Relaxed point defects in TaCuAu2Te4 (P-42m)

Each is one defect in a periodic cell, named by the atoms that it adds and removes. Nearby atoms may have rearranged, and its site needn't be the most stable one. Unless it was free, the lattice is the bulk crystal's, which may come from another functional.

One interstitial H atom (Au12Cu6HTa6Te24, charge +1), loosely relaxed in HSE06:
49
Lattice="6.1567 6.1567 -5.9924 -6.1567 -6.1567 -5.9924 -12.3135 6.1567 0" pbc="T T T"
Ta -0.081 0.035 -11.947
Te -1.562 -1.511 -10.378
Te -4.662 1.565 -10.374
Te -7.667 4.604 -10.37
Te 1.352 1.654 -10.279
Cu -6.168 0.032 -8.979
Cu -6.173 6.16 -8.973
Cu -12.346 6.115 -8.944
Te -4.628 -1.477 -7.588
Te -13.846 1.535 -7.589
Te -1.529 1.521 -7.561
Te -7.688 1.556 -7.58
Te -10.779 4.648 -7.558
Te -4.632 4.663 -7.574
Te 1.51 4.657 -7.575
Te -7.667 7.721 -7.576
Au -6.22 -3.013 -6.072
Ta -12.317 0.007 -5.977
Au -9.241 0.04 -5.982
Ta -6.164 0.04 -5.978
Ta 0.007 0.017 -5.958
Au -12.328 3.091 -5.987
Au -6.158 3.107 -5.994
Au -0.015 3.105 -5.983
Au -9.232 6.205 -5.976
Ta -6.163 6.176 -5.973
Au -3.086 6.186 -5.972
Ta -0.026 6.178 -5.976
Au 3.035 6.185 -5.965
Au -6.141 9.258 -5.955
Au -3.079 0.003 -5.935
Au -15.416 0.097 -5.86
H -15.206 1.24 -4.625
Te -7.689 -1.491 -4.384
Te -10.811 1.533 -4.38
Te -4.641 1.558 -4.38
Te 1.526 1.567 -4.379
Te -7.696 4.649 -4.39
Te -1.535 4.657 -4.373
Te -4.641 7.693 -4.359
Te -13.806 4.653 -4.343
Cu -6.154 0.025 -2.989
Cu 0.033 0.043 -2.97
Cu -6.175 6.153 -2.989
Te -7.701 1.534 -1.603
Te -1.562 1.523 -1.597
Te -4.629 4.666 -1.591
Te -10.759 4.733 -1.49
Au -6.155 3.087 -0.045

One interstitial H atom (Au12Cu6HTa6Te24, atomic moments summing to 0.7 μB), relaxed in HSE06:
49
Lattice="6.1567 6.1567 -5.9924 -6.1567 -6.1567 -5.9924 -12.3135 6.1567 0" pbc="T T T"
Te -4.63 1.532 -10.402
Te -7.685 4.626 -10.405
Te -1.454 -1.452 -10.338
Cu -6.154 0.026 -8.993
Cu -6.182 6.152 -8.989
Cu -12.186 6.28 -8.94
Te -4.633 -1.506 -7.61
Te -13.831 1.518 -7.61
Te -7.678 1.539 -7.588
Te -1.675 1.566 -7.622
Te -10.746 4.478 -7.615
Te -4.631 4.645 -7.599
Te 1.516 4.618 -7.568
Te -7.707 7.662 -7.57
H -11.436 7.029 -7.532
Au -6.185 -3.062 -6.054
Ta 0.008 0.01 -6.138
Ta -6.137 -6.131 -6.01
Au -15.385 -0.029 -6.039
Ta -12.316 -0.003 -6.001
Au -9.233 0.024 -5.975
Ta -6.156 0.004 -5.999
Au -3.039 -0.037 -5.97
Au -12.357 3.108 -5.977
Au -6.126 3.076 -5.999
Au -0.114 3.093 -6.017
Au -9.23 6.041 -5.998
Ta -6.163 6.149 -5.987
Au 3.091 6.142 -5.978
Au -3.083 6.179 -6.003
Ta -0.009 6.157 -5.99
Au -6.182 9.249 -5.994
Te -4.577 -4.571 -4.479
Te 1.498 1.505 -4.487
Te -7.671 -1.519 -4.398
Te -10.818 1.529 -4.392
Te -4.615 1.509 -4.399
Te -13.863 4.603 -4.372
Te -7.654 4.607 -4.373
Te -1.546 4.663 -4.376
Te -4.642 7.693 -4.403
Cu -0.01 -0.004 -3.067
Cu -6.138 -0.004 -2.996
Cu -6.143 6.155 -2.999
Te -7.672 1.524 -1.615
Te -1.531 1.504 -1.628
Te -10.816 4.632 -1.629
Te -4.61 4.647 -1.6
Au -6.149 3.085 -0.031

One interstitial H atom (Au12Cu6HTa6Te24, charge -1), loosely relaxed in HSE06:
49
Lattice="6.1567 6.1567 -5.9924 -6.1567 -6.1567 -5.9924 -12.3135 6.1567 0" pbc="T T T"
Te 1.515 1.525 -10.452
Te -1.535 -1.53 -10.414
Te -4.626 1.53 -10.41
Te -7.696 4.632 -10.414
Cu -6.139 0.027 -8.981
Cu -6.171 6.148 -9.002
Cu -12.302 6.161 -9.035
Te -1.633 1.573 -7.687
Te -10.73 4.519 -7.686
Te -4.605 -1.487 -7.58
Te -7.669 1.548 -7.582
Te -13.805 1.55 -7.579
Te -4.623 4.641 -7.605
Te 1.474 4.612 -7.57
Te -7.72 7.62 -7.571
H -11.26 7.207 -7.208
Ta -12.242 6.226 -6.188
Au -6.179 -3.077 -6.07
Au -15.399 -0.012 -6.06
Au -6.177 9.233 -6.052
Au -2.845 -0.054 -5.967
Ta -12.319 0.002 -6.002
Au -9.236 0.044 -5.963
Ta -6.151 -0.003 -5.998
Au -6.095 3.063 -5.982
Au -0.136 3.092 -5.963
Au -12.368 3.312 -5.975
Ta -6.165 6.133 -5.986
Au -3.086 6.187 -6.008
Ta -0.023 6.161 -5.988
Au 3.074 6.155 -6.031
Au -9.232 6.018 -5.94
Te -7.672 -1.527 -4.408
Te -4.575 1.468 -4.423
Te 1.506 1.513 -4.404
Te -10.85 1.563 -4.419
Te -7.634 4.589 -4.356
Te -1.558 4.681 -4.358
Te -4.655 7.702 -4.412
Te -14.006 4.458 -4.237
Cu -12.379 6.089 -3.166
Cu -6.144 0.006 -3.01
Cu -6.146 6.167 -2.989
Te -1.523 1.492 -1.664
Te -10.822 4.638 -1.661
Te -7.675 1.533 -1.622
Te -4.6 4.655 -1.601
Ta -0.016 -0.011 -0.04
Au -6.145 3.093 -0.034
